Relaxed crystal structures

LaAcO3 (P3m1), relaxed in r2SCAN:
{"group": "P3m1", "cell": {"a": 4.019, "c": 6.221}, "sites": [["La", "1b", "1/3", "2/3", 0.24], ["Ac", "1c", "2/3", "1/3", 0.7489], ["O", "1a", 0, 0, -0.0163], ["O", "1b", "1/3", "2/3", 0.6216], ["O", "1c", "2/3", "1/3", 0.3302]]}

LaBi3O6 (Ia-3), relaxed in PBEsol:
{"group": "Ia-3", "cell": {"a": 11.119}, "sites": [["La", "8b", 0.25, 0.25, 0.25], ["Bi", "24d", 0.9762, 0, 0.25], ["O", "48e", 0.3997, 0.1552, 0.3766]]}

LaAlO3 (R-3c), relaxed in PBEsol:
{"group": "R-3c", "cell": {"a": 5.353, "c": 13.049}, "sites": [["La", "6a", 0, 0, 0.25], ["Al", "6b", 0, 0, 0], ["O", "18e", 0.5359, 0, 0.25]]}

TlLaO3 (Pnma), relaxed in PBEsol:
{"group": "Pnma", "cell": {"a": 6.139, "b": 8.453, "c": 5.776}, "sites": [["La", "4c", 0.0659, 0.25, 0.978], ["Tl", "4b", 0, 0, 0.5], ["O", "4c", 0.4345, 0.25, 0.1394], ["O", "8d", 0.3098, 0.072, 0.6894]]}
